Relaxed structures: P3121 BaZnO2(10-10) on P-3m1 HfSe2(0001)

2 cells of BaZnO2(10-10) on 6 of HfSe2(0001), with [0001] along [1-100]; the film is strained by −2.9% and −3.9% in the plane and +4.1% along its normal. The learned potential PET-MAD placed the film on the substrate, for up to three pairs of terminations. DFT then relaxed up to 6 Å on each side of the interface, with the rest of the substrate held and the rest of the film rigid, and the same atoms of each slab alone.

The interface (24 Ba, 24 Hf, 48 O, 48 Se and 24 Zn atoms), relaxed in r2SCAN+rVV10:
168
Lattice="0 6.5034 0 -11.2643 0 0 0 0 57.6" pbc="T T F"
Se -9.389 1.083 6.55
Se -5.635 1.083 6.55
Se -1.88 1.083 6.55
Se -7.512 4.334 6.55
Se -3.757 4.334 6.55
Se -0.003 4.334 6.55
Hf -9.391 3.245 8.104
Hf -5.636 3.245 8.104
Hf -1.881 3.245 8.104
Hf -7.514 6.497 8.104
Hf -3.759 6.497 8.104
Hf -0.004 6.497 8.104
Se -7.511 2.17 9.655
Se -3.756 2.17 9.655
Se -0.002 2.17 9.655
Se -9.389 5.422 9.655
Se -5.634 5.422 9.655
Se -1.879 5.422 9.655
Se -9.387 1.084 12.761
Se -5.632 1.084 12.761
Se -1.877 1.084 12.761
Se -7.51 4.336 12.761
Se -3.755 4.336 12.761
Se 0 4.336 12.761
Hf -7.51 0 14.316
Hf -3.755 0 14.316
Hf 0 0 14.316
Hf -9.387 3.252 14.316
Hf -5.632 3.252 14.316
Hf -1.877 3.252 14.316
Se -7.51 2.168 15.871
Se -3.755 2.168 15.871
Se 0 2.168 15.871
Se -9.387 5.419 15.871
Se -5.632 5.419 15.871
Se -1.877 5.419 15.871
Se -9.387 1.084 18.951
Se -5.632 1.084 18.951
Se -1.877 1.084 18.951
Se -7.51 4.336 18.951
Se -3.755 4.336 18.951
Se 0 4.336 18.951
Hf -7.51 0 20.506
Hf -3.755 0 20.506
Hf 0 0 20.506
Hf -9.387 3.252 20.506
Hf -5.632 3.252 20.506
Hf -1.877 3.252 20.506
Se -7.51 2.168 22.061
Se -3.755 2.168 22.061
Se 0 2.168 22.061
Se -9.387 5.419 22.061
Se -5.632 5.419 22.061
Se -1.877 5.419 22.061
Se -1.871 1.06 25.12
Se -3.791 4.361 25.077
Se -9.382 1.084 25.224
Se -5.687 1.074 25.157
Se -11.241 4.338 25.153
Se -7.542 4.333 25.185
Hf -1.929 3.265 26.625
Hf -5.607 3.251 26.697
Hf -3.771 6.501 26.661
Hf -0.035 6.488 26.717
Hf -9.392 3.256 26.753
Hf -7.5 6.473 26.765
Se -3.757 2.156 28.184
Se -0.076 2.182 28.224
Se -7.484 2.163 28.33
Se -9.421 5.428 28.326
Se -5.611 5.404 28.284
Se -1.919 5.405 28.263
O -4.442 1.067 30.505
Zn -6.252 1.327 30.745
O -9.742 1.82 30.8
Zn -0.325 2.029 30.832
O -1.657 0.79 31.396
Ba -3.26 3.165 31.519
Ba -8.456 3.871 31.52
O -7.288 6.441 31.467
Zn -3.306 6.465 31.517
Zn -9.084 0.403 31.741
O -6.242 2.889 32.055
O -0.824 3.406 32.081
O -4.079 5.344 32.809
O -9.796 5.651 32.963
Zn -5.467 3.936 33.487
Zn -11.071 4.152 33.468
Ba -5.882 0.694 33.634
Ba -0.361 0.925 33.642
O -4.06 2.633 34.102
O -9.723 2.783 34.137
O -6.147 4.805 35.067
O -0.538 4.844 35.13
Ba -3.135 5.093 35.295
Ba -8.81 5.13 35.366
O -7.302 1.035 35.74
Zn -8.994 1.899 35.672
Zn -3.368 1.886 35.714
O -1.687 1.038 35.787
O -10.112 0.536 36.628
O -4.48 0.536 36.628
Zn -6.168 6.194 36.611
Zn -0.536 6.194 36.611
Ba -5.977 2.946 37
Ba -0.345 2.946 37
O -8.982 3.244 37.212
O -3.35 3.244 37.212
O -6.947 5.411 38.163
O -1.315 5.411 38.163
Ba -8.738 0.781 38.808
Ba -3.106 0.781 38.808
Zn -8.278 4.036 38.807
Zn -2.646 4.036 38.807
O -6.958 2.657 39.452
O -1.325 2.657 39.452
O -8.986 4.827 40.4
O -3.354 4.827 40.4
Ba -5.978 5.126 40.616
Ba -0.346 5.126 40.616
O -10.112 1.034 40.984
O -4.48 1.034 40.984
Zn -6.168 1.879 41.001
Zn -0.536 1.879 41.001
O -7.296 0.536 41.912
O -1.664 0.536 41.912
Zn -8.984 6.194 41.895
Zn -3.352 6.194 41.895
Ba -8.793 2.946 42.284
Ba -3.161 2.946 42.284
O -6.166 3.244 42.496
O -0.534 3.244 42.496
O -9.764 5.411 43.447
O -4.131 5.411 43.447
Ba -5.922 0.781 44.092
Ba -0.29 0.781 44.092
Zn -11.094 4.036 44.091
Zn -5.462 4.036 44.091
O -9.774 2.657 44.736
O -4.141 2.657 44.736
O -6.168 4.853 45.672
O -0.535 4.853 45.672
Ba -8.792 5.145 45.885
Ba -3.16 5.145 45.885
O -7.275 1.046 46.276
O -1.643 1.046 46.276
Zn -8.982 1.888 46.295
Zn -3.35 1.888 46.295
O -10.068 0.539 47.248
O -4.436 0.539 47.248
Zn -6.136 6.209 47.181
Zn -0.504 6.209 47.181
Ba -5.997 2.956 47.57
Ba -0.365 2.956 47.57
O -9 3.279 47.728
O -3.368 3.279 47.728
O -6.919 5.47 48.762
O -1.286 5.47 48.762
Ba -8.669 0.796 49.415
Ba -3.037 0.796 49.415
Zn -8.346 4.056 49.353
Zn -2.714 4.056 49.353
O -6.97 2.733 50.008
O -1.337 2.733 50.008
O -9.288 5.088 50.627
O -3.655 5.088 50.627
Ba -5.999 4.72 51.068
Ba -0.367 4.72 51.068

The strained slab of P3121 BaZnO2(10-10) alone (24 Ba, 48 O and 24 Zn atoms), relaxed in r2SCAN+rVV10:
96
Lattice="0 6.5034 0 -11.2643 0 0 0 0 34.56" pbc="T T F"
O -4.305 1.105 6.898
O -9.713 1.725 7.176
Zn -6.051 1.066 7.348
Zn -0.257 1.869 7.468
O -1.621 0.703 8.037
O -7.266 6.379 8.04
Zn -3.324 6.46 8.036
Ba -3.211 3.119 8.096
Zn -9.087 0.326 8.205
Ba -8.425 3.705 8.188
O -6.167 2.793 8.66
O -0.749 3.3 8.674
O -4.08 5.341 9.353
O -9.763 5.624 9.501
Zn -11.04 4.136 10.038
Zn -5.432 3.919 10.054
Ba -5.863 0.694 10.27
Ba -0.315 0.9 10.269
O -4.008 2.628 10.697
O -9.629 2.765 10.683
O -6.115 4.782 11.652
O -0.491 4.82 11.711
Ba -8.779 5.116 11.943
Ba -3.107 5.073 11.86
Zn -8.964 1.891 12.262
Zn -3.333 1.871 12.308
O -7.28 1.015 12.351
O -1.655 1.018 12.39
O -10.08 0.518 13.219
O -4.447 0.518 13.219
Zn -6.136 6.176 13.203
Zn -0.504 6.176 13.203
Ba -5.945 2.928 13.591
Ba -0.312 2.928 13.591
O -8.95 3.226 13.803
O -3.317 3.226 13.803
O -6.915 5.393 14.754
O -1.283 5.393 14.754
Ba -8.706 0.763 15.399
Ba -3.074 0.763 15.399
Zn -8.246 4.018 15.398
Zn -2.613 4.018 15.398
O -6.925 2.639 16.044
O -1.293 2.639 16.044
O -8.954 4.809 16.991
O -3.322 4.809 16.991
Ba -5.946 5.108 17.207
Ba -0.314 5.108 17.207
O -10.08 1.016 17.575
O -4.448 1.016 17.575
Zn -6.136 1.861 17.592
Zn -0.504 1.861 17.592
O -7.264 0.518 18.504
O -1.631 0.518 18.504
Zn -8.952 6.176 18.487
Zn -3.32 6.176 18.487
Ba -8.761 2.928 18.876
Ba -3.129 2.928 18.876
O -6.133 3.226 19.087
O -0.501 3.226 19.087
O -9.731 5.393 20.038
O -4.099 5.393 20.038
Ba -5.89 0.763 20.683
Ba -0.258 0.763 20.683
Zn -11.062 4.018 20.683
Zn -5.429 4.018 20.683
O -9.741 2.639 21.328
O -4.109 2.639 21.328
O -6.135 4.835 22.264
O -0.503 4.835 22.264
Ba -8.76 5.127 22.477
Ba -3.127 5.127 22.477
O -7.243 1.028 22.868
O -1.611 1.028 22.868
Zn -8.949 1.87 22.887
Zn -3.317 1.87 22.887
O -10.035 0.521 23.84
O -4.403 0.521 23.84
Zn -6.103 6.191 23.773
Zn -0.471 6.191 23.773
Ba -5.965 2.938 24.161
Ba -0.333 2.938 24.161
O -8.968 3.261 24.319
O -3.336 3.261 24.319
O -6.886 5.453 25.353
O -1.254 5.453 25.353
Zn -8.314 4.038 25.944
Zn -2.682 4.038 25.944
Ba -8.636 0.778 26.006
Ba -3.004 0.778 26.006
O -6.937 2.715 26.599
O -1.305 2.715 26.599
O -9.255 5.07 27.218
O -3.623 5.07 27.218
Ba -5.966 4.702 27.66
Ba -0.334 4.702 27.66

The interface (24 Ba, 24 Hf, 48 O, 48 Se and 24 Zn atoms), relaxed in r2SCAN+rVV10:
168
Lattice="0 6.5034 0 -11.2643 0 0 0 0 60.48" pbc="T T F"
Se -9.389 1.083 7.566
Se -5.635 1.083 7.566
Se -1.88 1.083 7.566
Se -7.512 4.334 7.566
Se -3.757 4.334 7.566
Se -0.003 4.334 7.566
Hf -9.391 3.245 9.121
Hf -5.636 3.245 9.121
Hf -1.881 3.245 9.121
Hf -7.514 6.497 9.121
Hf -3.759 6.497 9.121
Hf -0.004 6.497 9.121
Se -7.511 2.17 10.672
Se -3.756 2.17 10.672
Se -0.002 2.17 10.672
Se -9.389 5.422 10.672
Se -5.634 5.422 10.672
Se -1.879 5.422 10.672
Se -9.387 1.084 13.778
Se -5.632 1.084 13.778
Se -1.877 1.084 13.778
Se -7.51 4.336 13.778
Se -3.755 4.336 13.778
Se 0 4.336 13.778
Hf -7.51 0 15.333
Hf -3.755 0 15.333
Hf 0 0 15.333
Hf -9.387 3.252 15.333
Hf -5.632 3.252 15.333
Hf -1.877 3.252 15.333
Se -7.51 2.168 16.888
Se -3.755 2.168 16.888
Se 0 2.168 16.888
Se -9.387 5.419 16.888
Se -5.632 5.419 16.888
Se -1.877 5.419 16.888
Se -9.387 1.084 19.968
Se -5.632 1.084 19.968
Se -1.877 1.084 19.968
Se -7.51 4.336 19.968
Se -3.755 4.336 19.968
Se 0 4.336 19.968
Hf -7.51 0 21.523
Hf -3.755 0 21.523
Hf 0 0 21.523
Hf -9.387 3.252 21.523
Hf -5.632 3.252 21.523
Hf -1.877 3.252 21.523
Se -7.51 2.168 23.078
Se -3.755 2.168 23.078
Se 0 2.168 23.078
Se -9.387 5.419 23.078
Se -5.632 5.419 23.078
Se -1.877 5.419 23.078
Se -9.386 1.091 26.186
Se -5.631 1.072 26.174
Se -1.873 1.092 26.18
Se -11.26 4.336 26.182
Se -7.508 4.34 26.18
Se -3.753 4.342 26.173
Hf -7.515 0.01 27.735
Hf -3.741 0.011 27.732
Hf -0.001 0 27.725
Hf -5.627 3.233 27.712
Hf -9.373 3.267 27.734
Hf -1.89 3.27 27.729
Se -7.505 2.173 29.319
Se -3.752 2.174 29.313
Se -0.001 2.201 29.29
Se -9.382 5.432 29.32
Se -5.628 5.394 29.275
Se -1.878 5.432 29.317
Ba -11.212 0.418 32.208
Ba -5.649 0.573 32.213
O -8.871 0.904 32.7
O -3.274 0.858 32.725
O -0.97 5.006 33.386
O -6.616 5.078 33.358
Ba -8.31 3.143 33.862
Ba -2.641 3.087 33.868
Zn -7.976 6.399 34.009
Zn -2.329 6.355 33.996
O -6.562 1.317 34.59
O -0.883 1.264 34.566
O -8.608 5.613 35.627
O -2.959 5.612 35.639
Ba -5.582 5.301 35.733
Ba -11.229 5.287 35.773
Zn -5.733 2.048 36.137
Zn -0.096 2.029 36.124
O -9.659 2.868 36.079
O -4.025 2.865 36.069
Zn -8.566 4.212 37.025
Zn -2.941 4.204 37.025
O -6.854 3.389 37.063
O -1.235 3.356 37.056
Ba -8.375 0.977 37.441
Ba -2.746 0.975 37.447
O -5.751 0.688 37.657
O -0.12 0.688 37.662
O -9.351 4.982 38.59
O -3.719 4.982 38.59
Ba -11.142 3.108 39.234
Ba -5.51 3.108 39.234
Zn -10.682 6.357 39.234
Zn -5.05 6.357 39.234
O -9.362 1.232 39.879
O -3.729 1.232 39.879
O -5.758 5.566 40.827
O -0.126 5.566 40.827
Ba -8.382 5.267 41.043
Ba -2.75 5.267 41.043
Zn -8.572 2.01 41.428
Zn -2.94 2.01 41.428
O -6.884 2.856 41.411
O -1.252 2.856 41.411
O -9.7 3.353 42.339
O -4.068 3.353 42.339
Zn -5.756 4.199 42.322
Zn -0.124 4.199 42.322
Ba -11.197 0.943 42.711
Ba -5.565 0.943 42.711
O -8.57 0.646 42.923
O -2.938 0.646 42.923
O -6.535 4.982 43.874
O -0.903 4.982 43.874
Ba -8.326 3.108 44.519
Ba -2.694 3.108 44.519
Zn -7.866 6.357 44.518
Zn -2.234 6.357 44.518
O -6.545 1.232 45.163
O -0.913 1.232 45.163
O -8.574 5.566 46.111
O -2.942 5.566 46.111
Ba -11.198 5.267 46.327
Ba -5.566 5.267 46.327
Zn -5.756 2.01 46.712
Zn -0.124 2.01 46.712
O -9.7 2.856 46.695
O -4.068 2.856 46.695
O -6.884 3.353 47.623
O -1.252 3.353 47.623
Zn -8.57 4.214 47.632
Zn -2.938 4.214 47.632
Ba -8.379 0.929 48.045
Ba -2.746 0.929 48.045
O -5.719 0.631 48.233
O -0.087 0.631 48.233
O -9.225 5.048 49.22
O -3.593 5.048 49.22
Ba -11.107 3.126 49.675
Ba -5.475 3.126 49.675
Zn -10.684 6.353 49.884
Zn -5.052 6.353 49.884
O -9.359 1.269 50.533
O -3.727 1.269 50.533
O -5.851 5.312 51.255
O -0.218 5.312 51.255
Ba -8.265 5.693 51.745
Ba -2.633 5.693 51.745
Zn -8.64 2.428 51.842
Zn -3.008 2.428 51.842
O -6.792 2.537 51.873
O -1.16 2.537 51.873
Zn -11.206 3.746 52.537
Zn -5.574 3.746 52.537
O -9.422 3.745 52.897
O -3.79 3.745 52.897

The strained slab of P3121 BaZnO2(10-10) alone (24 Ba, 48 O and 24 Zn atoms), relaxed in r2SCAN+rVV10:
96
Lattice="0 6.5034 0 -11.2643 0 0 0 0 34.56" pbc="T T F"
Ba -11.201 0.529 6.98
Ba -5.565 0.53 6.981
O -8.814 0.911 7.363
O -3.177 0.91 7.361
O -6.551 5.048 8.023
O -0.919 5.047 8.024
Ba -8.212 3.111 8.647
Ba -2.579 3.11 8.648
Zn -7.936 6.375 8.682
Zn -2.305 6.374 8.684
O -6.459 1.272 9.26
O -0.828 1.27 9.263
O -8.566 5.603 10.309
O -2.936 5.602 10.309
Ba -11.187 5.278 10.461
Ba -5.557 5.277 10.462
Zn -5.687 2.017 10.846
Zn -0.055 2.018 10.846
O -9.618 2.854 10.789
O -3.986 2.853 10.791
O -6.83 3.362 11.74
O -1.197 3.364 11.739
Zn -8.538 4.206 11.74
Zn -2.906 4.205 11.74
Ba -8.348 0.961 12.16
Ba -2.716 0.96 12.16
O -5.734 0.664 12.355
O -0.101 0.666 12.356
O -9.329 4.978 13.293
O -3.697 4.978 13.293
Ba -11.12 3.104 13.938
Ba -5.488 3.104 13.938
Zn -10.66 6.353 13.938
Zn -5.028 6.353 13.938
O -9.339 1.228 14.583
O -3.707 1.228 14.583
O -5.736 5.562 15.531
O -0.104 5.562 15.531
Ba -8.36 5.262 15.746
Ba -2.728 5.262 15.746
Zn -8.55 2.006 16.131
Zn -2.918 2.006 16.131
O -6.862 2.851 16.115
O -1.23 2.851 16.115
O -9.678 3.349 17.043
O -4.046 3.349 17.043
Zn -5.734 4.194 17.026
Zn -0.102 4.194 17.026
Ba -11.175 0.939 17.415
Ba -5.543 0.939 17.415
O -8.548 0.641 17.627
O -2.915 0.641 17.627
O -6.513 4.978 18.578
O -0.881 4.978 18.578
Ba -8.304 3.104 19.223
Ba -2.672 3.104 19.223
Zn -7.844 6.353 19.222
Zn -2.212 6.353 19.222
O -6.523 1.228 19.867
O -0.891 1.228 19.867
O -8.552 5.562 20.815
O -2.92 5.562 20.815
Ba -11.176 5.262 21.031
Ba -5.544 5.262 21.031
Zn -5.734 2.006 21.416
Zn -0.102 2.006 21.416
O -9.678 2.851 21.399
O -4.046 2.851 21.399
O -6.862 3.349 22.327
O -1.23 3.349 22.327
Zn -8.548 4.21 22.336
Zn -2.916 4.21 22.336
Ba -8.356 0.925 22.749
Ba -2.724 0.925 22.749
O -5.697 0.627 22.937
O -0.065 0.627 22.937
O -9.203 5.043 23.923
O -3.571 5.043 23.923
Ba -11.085 3.122 24.379
Ba -5.452 3.122 24.379
Zn -10.662 6.349 24.588
Zn -5.03 6.349 24.588
O -9.337 1.265 25.237
O -3.705 1.265 25.237
O -5.828 5.308 25.959
O -0.196 5.308 25.959
Ba -8.243 5.688 26.449
Ba -2.611 5.688 26.449
Zn -8.618 2.423 26.545
Zn -2.986 2.423 26.545
O -6.77 2.533 26.577
O -1.138 2.533 26.577
Zn -11.184 3.742 27.24
Zn -5.551 3.742 27.24
O -9.4 3.74 27.6
O -3.768 3.74 27.6

The interface (24 Ba, 24 Hf, 48 O, 48 Se and 24 Zn atoms), relaxed in r2SCAN+rVV10:
168
Lattice="0 6.5034 0 -11.2643 0 0 0 0 57.6" pbc="T T F"
Se -9.389 1.083 6.753
Se -5.635 1.083 6.753
Se -1.88 1.083 6.753
Se -7.512 4.334 6.753
Se -3.757 4.334 6.753
Se -0.003 4.334 6.753
Hf -9.391 3.245 8.307
Hf -5.636 3.245 8.307
Hf -1.881 3.245 8.307
Hf -7.514 6.497 8.307
Hf -3.759 6.497 8.307
Hf -0.004 6.497 8.307
Se -7.511 2.17 9.858
Se -3.756 2.17 9.858
Se -0.002 2.17 9.858
Se -9.389 5.422 9.858
Se -5.634 5.422 9.858
Se -1.879 5.422 9.858
Se -9.387 1.084 12.964
Se -5.632 1.084 12.964
Se -1.877 1.084 12.964
Se -7.51 4.336 12.964
Se -3.755 4.336 12.964
Se 0 4.336 12.964
Hf -7.51 0 14.519
Hf -3.755 0 14.519
Hf 0 0 14.519
Hf -9.387 3.252 14.519
Hf -5.632 3.252 14.519
Hf -1.877 3.252 14.519
Se -7.51 2.168 16.074
Se -3.755 2.168 16.074
Se 0 2.168 16.074
Se -9.387 5.419 16.074
Se -5.632 5.419 16.074
Se -1.877 5.419 16.074
Se -9.387 1.084 19.154
Se -5.632 1.084 19.154
Se -1.877 1.084 19.154
Se -7.51 4.336 19.154
Se -3.755 4.336 19.154
Se 0 4.336 19.154
Hf -7.51 0 20.709
Hf -3.755 0 20.709
Hf 0 0 20.709
Hf -9.387 3.252 20.709
Hf -5.632 3.252 20.709
Hf -1.877 3.252 20.709
Se -7.51 2.168 22.265
Se -3.755 2.168 22.265
Se 0 2.168 22.265
Se -9.387 5.419 22.265
Se -5.632 5.419 22.265
Se -1.877 5.419 22.265
Se -0.039 4.333 25.32
Se -5.692 1.044 25.419
Se -9.385 1.14 25.367
Se -1.93 1.074 25.354
Se -7.491 4.336 25.367
Se -3.812 4.345 25.373
Hf -5.679 3.222 26.911
Hf -1.902 3.263 26.869
Hf -9.417 3.363 26.925
Hf -11.239 6.503 26.865
Hf -3.769 6.499 26.94
Hf -7.626 6.468 26.983
Se -0.017 2.198 28.427
Se -7.578 2.199 28.502
Se -3.757 2.178 28.486
Se -9.511 5.448 28.522
Se -5.678 5.387 28.538
Se -1.897 5.399 28.453
O -10.369 5.742 30.651
O -3.772 6.312 31.203
Ba -1.14 0.887 31.271
Ba -5.771 1.326 31.271
Zn -4.914 4.822 31.418
Zn -11.095 4.284 31.525
O -4.335 3.18 32.125
O -10.575 2.651 32.17
O -6.296 5.404 32.721
O -0.689 5.297 32.988
Ba -8.898 5.723 32.954
O -7.465 1.545 33.277
Zn -9.189 2.329 33.465
Zn -3.494 2.367 33.629
Ba -3.236 5.627 33.606
O -1.83 1.471 33.727
Zn -6.372 0.198 34.294
Zn -0.536 0.153 34.46
O -10.102 0.914 34.535
O -4.713 1.08 34.496
Ba -6.2 3.451 34.695
Ba -0.418 3.387 34.817
O -9.058 3.753 34.935
O -3.603 3.628 35.197
O -7.084 5.9 35.89
O -1.439 5.858 35.959
Ba -8.829 1.262 36.625
Ba -3.197 1.262 36.625
Zn -8.368 4.517 36.624
Zn -2.736 4.517 36.624
O -7.048 3.138 37.27
O -1.416 3.138 37.27
O -9.077 5.308 38.218
O -3.445 5.308 38.218
Ba -6.069 5.607 38.433
Ba -0.437 5.607 38.433
O -10.203 1.515 38.801
O -4.571 1.515 38.801
Zn -6.259 2.36 38.818
Zn -0.627 2.36 38.818
Zn -9.075 0.172 39.713
Zn -3.443 0.172 39.713
O -7.387 1.017 39.73
O -1.754 1.017 39.73
Ba -8.884 3.428 40.102
Ba -3.252 3.428 40.102
O -6.256 3.725 40.313
O -0.624 3.725 40.313
O -9.854 5.892 41.264
O -4.222 5.892 41.264
Ba -6.013 1.262 41.909
Ba -0.381 1.262 41.909
Zn -11.185 4.517 41.908
Zn -5.553 4.517 41.908
O -9.864 3.138 42.554
O -4.232 3.138 42.554
O -6.261 5.308 43.502
O -0.629 5.308 43.502
Ba -8.885 5.607 43.717
Ba -3.253 5.607 43.717
O -7.387 1.515 44.086
O -1.755 1.515 44.086
Zn -9.075 2.36 44.102
Zn -3.443 2.36 44.102
Zn -6.259 0.172 44.997
Zn -0.627 0.172 44.997
O -10.203 1.017 45.014
O -4.571 1.017 45.014
Ba -6.068 3.428 45.386
Ba -0.435 3.428 45.386
O -9.072 3.725 45.598
O -3.44 3.725 45.598
O -7.092 5.873 46.509
O -1.46 5.873 46.509
Ba -8.777 1.319 47.077
Ba -3.145 1.319 47.077
Zn -8.302 4.462 47.228
Zn -2.67 4.462 47.228
O -6.997 3.071 47.831
O -1.365 3.071 47.831
O -9.015 5.106 48.917
O -3.383 5.106 48.917
Ba -6.033 5.592 49.055
Ba -0.401 5.592 49.055
O -10.167 1.428 49.279
O -4.535 1.428 49.279
Zn -6.214 2.391 49.539
Zn -0.582 2.391 49.539
Zn -8.852 0.208 49.879
Zn -3.22 0.208 49.879
O -7.365 1.069 50.424
O -1.732 1.069 50.424
O -5.836 3.837 50.731
O -0.204 3.837 50.731
Ba -8.986 3.276 50.845
Ba -3.354 3.276 50.845

The strained slab of P3121 BaZnO2(10-10) alone (24 Ba, 48 O and 24 Zn atoms), relaxed in r2SCAN+rVV10:
96
Lattice="0 6.5034 0 -11.2643 0 0 0 0 33.6" pbc="T T F"
O -9.996 6.013 6.805
O -4.364 6.013 6.805
Ba -6.163 1.095 7.153
Ba -0.531 1.095 7.153
Zn -10.836 4.522 7.459
Zn -5.204 4.522 7.459
O -10.27 2.862 8.033
O -4.638 2.862 8.034
O -6.324 5.313 8.883
O -0.692 5.313 8.883
Ba -8.858 5.694 9.195
Ba -3.225 5.694 9.195
O -7.43 1.51 9.399
O -1.798 1.51 9.399
Zn -9.131 2.355 9.491
Zn -3.499 2.355 9.491
Zn -6.262 0.18 10.354
Zn -0.63 0.18 10.354
O -10.217 1.014 10.478
O -4.585 1.014 10.478
Ba -6.118 3.41 10.73
Ba -0.486 3.41 10.73
O -9.108 3.728 10.972
O -3.476 3.728 10.972
O -7.1 5.919 11.894
O -1.468 5.919 11.894
Ba -8.846 1.284 12.575
Ba -3.214 1.284 12.575
Zn -8.386 4.539 12.574
Zn -2.753 4.539 12.574
O -7.065 3.16 13.22
O -1.433 3.16 13.22
O -9.094 5.33 14.168
O -3.462 5.33 14.168
Ba -6.086 5.629 14.383
Ba -0.454 5.629 14.383
O -10.22 1.537 14.751
O -4.588 1.537 14.751
Zn -6.276 2.382 14.768
Zn -0.644 2.382 14.768
Zn -9.092 0.194 15.663
Zn -3.46 0.194 15.663
O -7.404 1.039 15.68
O -1.772 1.039 15.68
Ba -8.901 3.449 16.052
Ba -3.269 3.449 16.052
O -6.274 3.747 16.263
O -0.641 3.747 16.263
O -9.871 5.914 17.214
O -4.239 5.914 17.214
Ba -6.03 1.284 17.859
Ba -0.398 1.284 17.859
Zn -11.202 4.539 17.858
Zn -5.57 4.539 17.858
O -9.881 3.16 18.504
O -4.249 3.16 18.504
O -6.278 5.33 19.452
O -0.646 5.33 19.452
Ba -8.902 5.629 19.667
Ba -3.27 5.629 19.667
O -7.404 1.537 20.035
O -1.772 1.537 20.035
Zn -9.092 2.382 20.052
Zn -3.46 2.382 20.052
Zn -6.276 0.194 20.947
Zn -0.644 0.194 20.947
O -10.22 1.039 20.964
O -4.588 1.039 20.964
Ba -6.085 3.449 21.336
Ba -0.453 3.449 21.336
O -9.089 3.747 21.548
O -3.457 3.747 21.548
O -7.109 5.895 22.459
O -1.477 5.895 22.459
Ba -8.794 1.341 23.027
Ba -3.162 1.341 23.027
Zn -8.319 4.484 23.178
Zn -2.687 4.484 23.178
O -7.014 3.093 23.781
O -1.382 3.093 23.781
O -9.033 5.128 24.867
O -3.4 5.128 24.867
Ba -6.05 5.614 25.005
Ba -0.418 5.614 25.005
O -10.184 1.45 25.229
O -4.552 1.45 25.229
Zn -6.231 2.413 25.489
Zn -0.599 2.413 25.489
Zn -8.869 0.23 25.829
Zn -3.237 0.23 25.829
O -7.382 1.091 26.374
O -1.75 1.091 26.374
O -5.853 3.859 26.681
O -0.221 3.859 26.681
Ba -9.004 3.298 26.795
Ba -3.372 3.298 26.795
